Relaxed surfaces of ZrRhGe2 (Pbam)

Miller indices refer to the conventional cell with roughly a = 9.4 Å, b = 10.5 Å, c = 8.1 Å. A slab's termination, or an adsorbate's site, needn't be the most stable one. Unless it was free, the lattice is the bulk crystal's, which may come from another functional.

A (001) slab (48 Ge, 24 Rh and 24 Zr atoms), relaxed in r2SCAN with the first 60 atoms held:
96
Lattice="9.3612 0 0 0 10.5359 0 0 0 31.0223" pbc="T T F"
Ge 8.126 1.071 11.506
Ge 4.298 1.206 11.506
Zr 1.528 1.915 11.506
Zr 6.208 3.352 11.506
Ge 8.979 4.062 11.506
Ge 3.445 4.197 11.506
Ge 5.916 6.339 11.506
Ge 0.383 6.474 11.506
Zr 3.153 7.183 11.506
Zr 7.834 8.62 11.506
Ge 5.063 9.33 11.506
Ge 1.235 9.465 11.506
Rh 0 0 13.497
Zr 6.279 0.503 13.473
Rh 3.779 2.593 13.53
Rh 8.46 2.675 13.53
Zr 1.598 4.765 13.473
Rh 4.681 5.268 13.497
Zr 7.763 5.771 13.473
Rh 0.902 7.861 13.53
Rh 5.582 7.943 13.53
Zr 3.082 10.033 13.473
Ge 1.465 1.922 14.297
Ge 6.145 3.346 14.297
Ge 3.216 7.19 14.297
Ge 7.897 8.614 14.297
Ge 8.1 1.01 15.511
Ge 4.276 1.181 15.511
Ge 8.957 4.087 15.511
Ge 3.419 4.258 15.511
Ge 5.942 6.278 15.511
Ge 0.405 6.449 15.511
Ge 5.085 9.355 15.511
Ge 1.262 9.525 15.511
Ge 1.465 1.922 16.726
Ge 6.145 3.346 16.726
Ge 3.216 7.19 16.726
Ge 7.897 8.614 16.726
Rh 0 0 17.526
Zr 6.279 0.503 17.549
Rh 3.779 2.593 17.493
Rh 8.46 2.675 17.493
Zr 1.598 4.765 17.549
Rh 4.681 5.268 17.526
Zr 7.763 5.771 17.549
Rh 0.902 7.861 17.493
Rh 5.582 7.943 17.493
Zr 3.082 10.033 17.549
Ge 8.126 1.071 19.517
Ge 4.298 1.206 19.517
Zr 1.528 1.915 19.517
Zr 6.208 3.352 19.517
Ge 8.979 4.062 19.517
Ge 3.445 4.197 19.517
Ge 5.916 6.339 19.517
Ge 0.383 6.474 19.517
Zr 3.153 7.183 19.517
Zr 7.834 8.62 19.517
Ge 5.063 9.33 19.517
Ge 1.235 9.465 19.517
Ge 0.663 9.309 7.523
Ge 1.404 1.979 8.72
Ge 6.084 3.329 8.718
Ge 3.322 7.165 8.693
Ge 7.881 8.577 8.672
Rh 3.774 2.525 9.524
Rh 8.443 2.713 9.531
Rh 0.976 7.737 9.475
Rh 5.514 8.002 9.519
Zr 6.352 0.505 9.601
Zr 1.684 4.796 9.599
Rh 4.693 5.251 9.62
Zr 7.681 5.759 9.605
Zr 3.014 10.063 9.57
Rh 0.023 10.528 9.649
Rh 0.945 7.842 21.446
Rh 5.729 7.944 21.413
Rh 3.714 2.563 21.464
Rh 8.381 2.702 21.461
Zr 1.618 4.75 21.497
Zr 7.72 5.714 21.505
Zr 3.047 10.035 21.491
Rh 9.317 10.528 21.454
Zr 6.29 0.45 21.566
Rh 4.639 5.3 21.591
Ge 8.04 8.54 22.338
Ge 1.424 1.908 22.368
Ge 6.097 3.325 22.366
Ge 3.234 7.274 22.362
Ge 8.468 1.26 23.576
Ge 3.594 3.986 23.601
Ge 0.251 6.626 23.599
Ge 5.825 6.625 23.595
Ge 4.677 8.988 23.601
Ge 9.355 3.825 23.684
Ge 4.796 1.665 23.776

A (001) slab (48 Ge, 24 Rh and 24 Zr atoms), relaxed in r2SCAN with the first 49 atoms held:
96
Lattice="9.3612 0 0 0 10.5359 0 0 0 31.0223" pbc="T T F"
Ge 0.663 9.309 6.273
Ge 3.322 7.165 7.443
Ge 7.881 8.577 7.422
Ge 1.404 1.979 7.47
Ge 6.084 3.329 7.468
Rh 0.976 7.737 8.225
Rh 3.774 2.525 8.274
Rh 8.443 2.713 8.281
Zr 1.684 4.796 8.349
Rh 5.514 8.002 8.269
Zr 3.014 10.063 8.32
Zr 6.352 0.505 8.351
Rh 4.693 5.251 8.37
Zr 7.681 5.759 8.355
Rh 0.023 10.528 8.399
Ge 8.126 1.071 10.256
Ge 4.298 1.206 10.256
Zr 1.528 1.915 10.256
Zr 6.208 3.352 10.256
Ge 8.979 4.062 10.256
Ge 3.445 4.197 10.256
Ge 5.916 6.339 10.256
Ge 0.383 6.474 10.256
Zr 3.153 7.183 10.256
Zr 7.834 8.62 10.256
Ge 5.063 9.33 10.256
Ge 1.235 9.465 10.256
Rh 0 0 12.247
Zr 6.279 0.503 12.223
Zr 1.598 4.765 12.223
Rh 4.681 5.268 12.247
Zr 7.763 5.771 12.223
Zr 3.082 10.033 12.223
Rh 3.779 2.593 12.28
Rh 8.46 2.675 12.28
Rh 0.902 7.861 12.28
Rh 5.582 7.943 12.28
Ge 1.465 1.922 13.047
Ge 6.145 3.346 13.047
Ge 3.216 7.19 13.047
Ge 7.897 8.614 13.047
Ge 8.1 1.01 14.261
Ge 4.276 1.181 14.261
Ge 8.957 4.087 14.261
Ge 3.419 4.258 14.261
Ge 5.942 6.278 14.261
Ge 0.405 6.449 14.261
Ge 5.085 9.355 14.261
Ge 1.262 9.525 14.261
Ge 1.463 1.923 15.487
Ge 6.146 3.341 15.497
Ge 3.216 7.202 15.494
Ge 7.903 8.603 15.481
Rh 3.779 2.597 16.235
Rh 8.465 2.654 16.237
Rh 5.591 7.93 16.211
Zr 6.281 0.514 16.294
Zr 1.613 4.762 16.313
Rh 4.668 5.262 16.301
Zr 7.773 5.751 16.279
Rh 0.888 7.849 16.251
Zr 3.084 10.036 16.298
Rh 9.357 10.533 16.286
Ge 9.002 4.065 18.233
Ge 5.937 6.242 18.233
Ge 5.07 9.385 18.217
Ge 8.074 1.075 18.297
Ge 4.309 1.203 18.266
Zr 1.503 1.909 18.278
Zr 6.181 3.345 18.329
Ge 3.454 4.22 18.302
Ge 0.372 6.469 18.267
Zr 3.208 7.189 18.304
Zr 7.854 8.627 18.272
Ge 1.26 9.461 18.252
Rh 5.671 7.888 20.028
Rh 9.33 0.004 20.156
Rh 3.76 2.584 20.219
Rh 8.422 2.748 20.235
Zr 1.616 4.786 20.23
Zr 7.723 5.732 20.233
Rh 0.939 7.84 20.211
Zr 3.062 10.033 20.198
Zr 6.302 0.44 20.388
Rh 4.612 5.318 20.498
Ge 1.464 1.896 21.102
Ge 3.229 7.33 21.149
Ge 7.99 8.59 21.093
Ge 6.13 3.344 21.178
Ge 4.899 9.073 22.198
Ge 8.613 1.287 22.346
Ge 3.425 3.976 22.348
Ge 5.927 6.696 22.294
Ge 0.172 6.683 22.368
Ge 0.049 3.894 22.455
Ge 4.771 1.778 22.607

A (001) slab (48 Ge, 24 Rh and 24 Zr atoms), relaxed in r2SCAN with the first 55 atoms held:
96
Lattice="9.3612 0 0 0 10.5359 0 0 0 31.0223" pbc="T T F"
Ge 4.796 1.665 5.996
Ge 9.355 3.825 6.088
Ge 8.468 1.26 6.197
Ge 3.594 3.986 6.171
Ge 0.251 6.626 6.173
Ge 5.825 6.625 6.178
Ge 4.677 8.988 6.172
Ge 1.424 1.908 7.404
Ge 6.097 3.325 7.406
Ge 3.234 7.274 7.411
Ge 8.04 8.54 7.434
Zr 6.29 0.45 8.207
Rh 4.639 5.3 8.181
Rh 3.714 2.563 8.308
Rh 8.381 2.702 8.311
Zr 1.618 4.75 8.275
Zr 7.72 5.714 8.268
Rh 0.945 7.842 8.327
Zr 3.047 10.035 8.282
Rh 9.317 10.528 8.318
Rh 5.729 7.944 8.359
Ge 8.126 1.071 10.256
Ge 4.298 1.206 10.256
Zr 1.528 1.915 10.256
Zr 6.208 3.352 10.256
Ge 8.979 4.062 10.256
Ge 3.445 4.197 10.256
Ge 5.916 6.339 10.256
Ge 0.383 6.474 10.256
Zr 3.153 7.183 10.256
Zr 7.834 8.62 10.256
Ge 5.063 9.33 10.256
Ge 1.235 9.465 10.256
Rh 0 0 12.247
Zr 6.279 0.503 12.223
Zr 1.598 4.765 12.223
Rh 4.681 5.268 12.247
Zr 7.763 5.771 12.223
Zr 3.082 10.033 12.223
Rh 3.779 2.593 12.28
Rh 8.46 2.675 12.28
Rh 0.902 7.861 12.28
Rh 5.582 7.943 12.28
Ge 1.465 1.922 13.047
Ge 6.145 3.346 13.047
Ge 3.216 7.19 13.047
Ge 7.897 8.614 13.047
Ge 8.1 1.01 14.261
Ge 4.276 1.181 14.261
Ge 8.957 4.087 14.261
Ge 3.419 4.258 14.261
Ge 5.942 6.278 14.261
Ge 0.405 6.449 14.261
Ge 5.085 9.355 14.261
Ge 1.262 9.525 14.261
Ge 1.481 1.918 15.473
Ge 6.157 3.345 15.471
Ge 3.205 7.183 15.472
Ge 7.884 8.621 15.493
Rh 0.001 0.009 16.254
Zr 6.278 0.509 16.303
Rh 3.801 2.575 16.264
Rh 8.481 2.7 16.267
Zr 1.604 4.759 16.302
Rh 4.686 5.266 16.258
Zr 7.76 5.778 16.305
Rh 0.888 7.868 16.251
Rh 5.56 7.959 16.267
Zr 3.082 10.023 16.306
Ge 8.129 1.133 18.244
Zr 1.518 1.906 18.239
Zr 6.191 3.359 18.239
Zr 3.153 7.166 18.243
Ge 4.291 1.187 18.296
Ge 8.982 4.059 18.314
Ge 3.477 4.16 18.259
Ge 5.885 6.382 18.269
Ge 0.365 6.462 18.259
Zr 7.847 8.626 18.311
Ge 5.067 9.33 18.3
Ge 1.242 9.412 18.261
Rh 0.006 10.519 20.084
Zr 6.371 0.517 20.17
Zr 1.7 4.792 20.158
Rh 4.692 5.25 20.152
Zr 7.66 5.759 20.165
Zr 2.996 10.049 20.211
Rh 3.762 2.531 20.255
Rh 8.434 2.698 20.266
Rh 0.962 7.732 20.289
Rh 5.517 7.995 20.279
Ge 1.399 1.97 21.035
Ge 6.078 3.326 21.04
Ge 3.31 7.16 21.067
Ge 7.881 8.571 21.13
Ge 0.664 9.335 22.229

A (001) slab with H2O added as an adsorbate (48 Ge, 2 H, 1 O, 24 Rh and 24 Zr atoms), relaxed in r2SCAN with the first 55 atoms held:
99
Lattice="9.3612 0 0 0 10.5359 0 0 0 31.0223" pbc="T T F"
Ge 4.796 1.665 5.996
Ge 9.355 3.825 6.088
Ge 8.468 1.26 6.197
Ge 3.594 3.986 6.171
Ge 0.251 6.626 6.173
Ge 5.825 6.625 6.178
Ge 4.677 8.988 6.172
Ge 1.424 1.908 7.404
Ge 6.097 3.325 7.406
Ge 3.234 7.274 7.411
Ge 8.04 8.54 7.434
Zr 6.29 0.45 8.207
Rh 4.639 5.3 8.181
Rh 3.714 2.563 8.308
Rh 8.381 2.702 8.311
Zr 1.618 4.75 8.275
Zr 7.72 5.714 8.268
Rh 0.945 7.842 8.327
Zr 3.047 10.035 8.282
Rh 9.317 10.528 8.318
Rh 5.729 7.944 8.359
Ge 8.126 1.071 10.256
Ge 4.298 1.206 10.256
Zr 1.528 1.915 10.256
Zr 6.208 3.352 10.256
Ge 8.979 4.062 10.256
Ge 3.445 4.197 10.256
Ge 5.916 6.339 10.256
Ge 0.383 6.474 10.256
Zr 3.153 7.183 10.256
Zr 7.834 8.62 10.256
Ge 5.063 9.33 10.256
Ge 1.235 9.465 10.256
Rh 0 0 12.247
Zr 6.279 0.503 12.223
Zr 1.598 4.765 12.223
Rh 4.681 5.268 12.247
Zr 7.763 5.771 12.223
Zr 3.082 10.033 12.223
Rh 3.779 2.593 12.28
Rh 8.46 2.675 12.28
Rh 0.902 7.861 12.28
Rh 5.582 7.943 12.28
Ge 1.465 1.922 13.047
Ge 6.145 3.346 13.047
Ge 3.216 7.19 13.047
Ge 7.897 8.614 13.047
Ge 8.1 1.01 14.261
Ge 4.276 1.181 14.261
Ge 8.957 4.087 14.261
Ge 3.419 4.258 14.261
Ge 5.942 6.278 14.261
Ge 0.405 6.449 14.261
Ge 5.085 9.355 14.261
Ge 1.262 9.525 14.261
Ge 1.482 1.929 15.474
Ge 6.158 3.356 15.47
Ge 3.204 7.188 15.472
Ge 7.883 8.624 15.492
Rh 0.005 0.01 16.244
Zr 6.271 0.509 16.289
Rh 3.804 2.582 16.265
Rh 8.478 2.705 16.271
Zr 1.603 4.766 16.318
Rh 4.683 5.271 16.264
Zr 7.767 5.784 16.308
Rh 0.887 7.863 16.25
Rh 5.561 7.96 16.268
Zr 3.083 10.031 16.304
Ge 8.128 1.098 18.212
Zr 1.51 1.91 18.25
Zr 6.198 3.362 18.245
Zr 3.152 7.17 18.245
Ge 1.232 9.452 18.237
Ge 4.301 1.2 18.297
Ge 8.977 4.065 18.328
Ge 3.463 4.164 18.266
Ge 5.892 6.386 18.266
Ge 0.369 6.473 18.288
Zr 7.85 8.624 18.318
Ge 5.058 9.329 18.298
Rh 4.695 5.256 20.134
Rh 9.353 10.525 20.108
Zr 6.374 0.508 20.163
Rh 8.364 2.622 20.226
Zr 1.664 4.781 20.205
Zr 7.672 5.765 20.198
Rh 1.044 7.847 20.248
Zr 2.995 10.059 20.192
Rh 3.746 2.548 20.254
Rh 5.533 7.991 20.278
Ge 1.379 1.982 21.039
Ge 6.059 3.327 21.049
Ge 3.333 7.157 21.07
Ge 7.88 8.575 21.139
O 9.345 5.3 21.941
Ge 0.653 9.371 22.242
H 0.197 6.11 22.443
H 9.133 4.546 22.517

A (001) slab with NH3 added as an adsorbate (48 Ge, 3 H, 1 N, 24 Rh and 24 Zr atoms), relaxed in r2SCAN with the first 55 atoms held:
100
Lattice="9.3612 0 0 0 10.5359 0 0 0 31.0223" pbc="T T F"
Ge 4.796 1.665 5.996
Ge 9.355 3.825 6.088
Ge 8.468 1.26 6.197
Ge 3.594 3.986 6.171
Ge 0.251 6.626 6.173
Ge 5.825 6.625 6.178
Ge 4.677 8.988 6.172
Ge 1.424 1.908 7.404
Ge 6.097 3.325 7.406
Ge 3.234 7.274 7.411
Ge 8.04 8.54 7.434
Zr 6.29 0.45 8.207
Rh 4.639 5.3 8.181
Rh 3.714 2.563 8.308
Rh 8.381 2.702 8.311
Zr 1.618 4.75 8.275
Zr 7.72 5.714 8.268
Rh 0.945 7.842 8.327
Zr 3.047 10.035 8.282
Rh 9.317 10.528 8.318
Rh 5.729 7.944 8.359
Ge 8.126 1.071 10.256
Ge 4.298 1.206 10.256
Zr 1.528 1.915 10.256
Zr 6.208 3.352 10.256
Ge 8.979 4.062 10.256
Ge 3.445 4.197 10.256
Ge 5.916 6.339 10.256
Ge 0.383 6.474 10.256
Zr 3.153 7.183 10.256
Zr 7.834 8.62 10.256
Ge 5.063 9.33 10.256
Ge 1.235 9.465 10.256
Rh 0 0 12.247
Zr 6.279 0.503 12.223
Zr 1.598 4.765 12.223
Rh 4.681 5.268 12.247
Zr 7.763 5.771 12.223
Zr 3.082 10.033 12.223
Rh 3.779 2.593 12.28
Rh 8.46 2.675 12.28
Rh 0.902 7.861 12.28
Rh 5.582 7.943 12.28
Ge 1.465 1.922 13.047
Ge 6.145 3.346 13.047
Ge 3.216 7.19 13.047
Ge 7.897 8.614 13.047
Ge 8.1 1.01 14.261
Ge 4.276 1.181 14.261
Ge 8.957 4.087 14.261
Ge 3.419 4.258 14.261
Ge 5.942 6.278 14.261
Ge 0.405 6.449 14.261
Ge 5.085 9.355 14.261
Ge 1.262 9.525 14.261
Ge 1.479 1.918 15.471
Ge 6.159 3.343 15.471
Ge 3.206 7.178 15.471
Ge 7.882 8.62 15.491
Rh 0.001 0.005 16.251
Zr 6.277 0.507 16.297
Rh 3.798 2.576 16.259
Rh 8.486 2.704 16.27
Zr 1.6 4.761 16.309
Rh 4.688 5.266 16.263
Zr 7.759 5.78 16.306
Rh 0.895 7.862 16.251
Rh 5.557 7.954 16.268
Zr 3.08 10.022 16.302
Ge 8.127 1.127 18.233
Zr 1.512 1.911 18.24
Zr 6.189 3.361 18.243
Zr 3.161 7.164 18.242
Ge 4.287 1.187 18.289
Ge 8.968 4.07 18.329
Ge 3.477 4.16 18.251
Ge 5.92 6.377 18.29
Ge 0.356 6.468 18.273
Zr 7.845 8.63 18.307
Ge 5.061 9.327 18.293
Ge 1.243 9.414 18.254
Zr 6.359 0.513 20.15
Zr 1.705 4.795 20.134
Rh 4.706 5.24 20.146
Rh 0.017 10.533 20.075
Rh 3.731 2.529 20.245
Zr 2.989 10.051 20.211
Rh 8.402 2.685 20.26
Zr 7.671 5.758 20.313
Rh 0.97 7.757 20.288
Rh 5.512 8.001 20.281
Ge 1.373 1.995 21.038
Ge 6.028 3.27 21.037
Ge 3.31 7.148 21.067
Ge 7.871 8.647 21.115
Ge 0.659 9.35 22.229
N 7.85 5.649 22.673
H 8.129 4.723 22.985
H 8.507 6.335 23.035
H 6.939 5.849 23.078

A (001) slab with NH3 added as an adsorbate (48 Ge, 3 H, 1 N, 24 Rh and 24 Zr atoms), relaxed in r2SCAN with the first 49 atoms held:
100
Lattice="9.3612 0 0 0 10.5359 0 0 0 31.0223" pbc="T T F"
Ge 0.663 9.309 6.273
Ge 3.322 7.165 7.443
Ge 7.881 8.577 7.422
Ge 1.404 1.979 7.47
Ge 6.084 3.329 7.468
Rh 0.976 7.737 8.225
Rh 3.774 2.525 8.274
Rh 8.443 2.713 8.281
Zr 1.684 4.796 8.349
Rh 5.514 8.002 8.269
Zr 3.014 10.063 8.32
Zr 6.352 0.505 8.351
Rh 4.693 5.251 8.37
Zr 7.681 5.759 8.355
Rh 0.023 10.528 8.399
Ge 8.126 1.071 10.256
Ge 4.298 1.206 10.256
Zr 1.528 1.915 10.256
Zr 6.208 3.352 10.256
Ge 8.979 4.062 10.256
Ge 3.445 4.197 10.256
Ge 5.916 6.339 10.256
Ge 0.383 6.474 10.256
Zr 3.153 7.183 10.256
Zr 7.834 8.62 10.256
Ge 5.063 9.33 10.256
Ge 1.235 9.465 10.256
Rh 0 0 12.247
Zr 6.279 0.503 12.223
Zr 1.598 4.765 12.223
Rh 4.681 5.268 12.247
Zr 7.763 5.771 12.223
Zr 3.082 10.033 12.223
Rh 3.779 2.593 12.28
Rh 8.46 2.675 12.28
Rh 0.902 7.861 12.28
Rh 5.582 7.943 12.28
Ge 1.465 1.922 13.047
Ge 6.145 3.346 13.047
Ge 3.216 7.19 13.047
Ge 7.897 8.614 13.047
Ge 8.1 1.01 14.261
Ge 4.276 1.181 14.261
Ge 8.957 4.087 14.261
Ge 3.419 4.258 14.261
Ge 5.942 6.278 14.261
Ge 0.405 6.449 14.261
Ge 5.085 9.355 14.261
Ge 1.262 9.525 14.261
Ge 1.469 1.922 15.484
Ge 6.144 3.344 15.489
Ge 3.206 7.187 15.495
Ge 7.897 8.61 15.497
Rh 3.787 2.598 16.229
Rh 8.455 2.656 16.216
Rh 5.559 7.952 16.238
Rh 0.018 -0.001 16.287
Zr 6.281 0.496 16.302
Zr 1.599 4.765 16.288
Rh 4.672 5.265 16.281
Zr 7.76 5.773 16.291
Rh 0.894 7.853 16.263
Zr 3.093 10.018 16.295
Ge 8.109 1.064 18.243
Ge 4.312 1.161 18.232
Ge 8.984 4.093 18.202
Ge 5.92 6.324 18.222
Zr 1.51 1.904 18.278
Zr 6.186 3.342 18.314
Ge 3.412 4.205 18.272
Ge 0.379 6.478 18.28
Zr 3.187 7.162 18.334
Zr 7.856 8.631 18.315
Ge 5.065 9.335 18.303
Ge 1.312 9.448 18.288
Rh 8.518 2.694 20.143
Rh 9.349 10.517 20.132
Rh 3.743 2.546 20.152
Zr 1.582 4.748 20.24
Zr 7.658 5.784 20.237
Rh 5.63 7.906 20.199
Zr 6.328 0.562 20.298
Rh 4.693 5.223 20.265
Rh 0.938 7.818 20.258
Zr 3.07 10.044 20.39
Ge 1.469 1.91 21.073
Ge 3.191 7.172 21.128
Ge 8.035 8.59 21.141
Ge 6.281 3.424 21.177
Ge 3.455 3.968 22.234
Ge 8.727 4.14 22.34
Ge 8.751 1.368 22.357
Ge 0.208 6.575 22.392
Ge 5.964 9.181 22.419
Ge 4.879 1.824 22.474
Ge 5.134 6.664 22.527
N 2.639 9.891 22.745
H 1.678 9.567 22.831
H 2.705 0.241 23.241
H 3.227 9.216 23.229
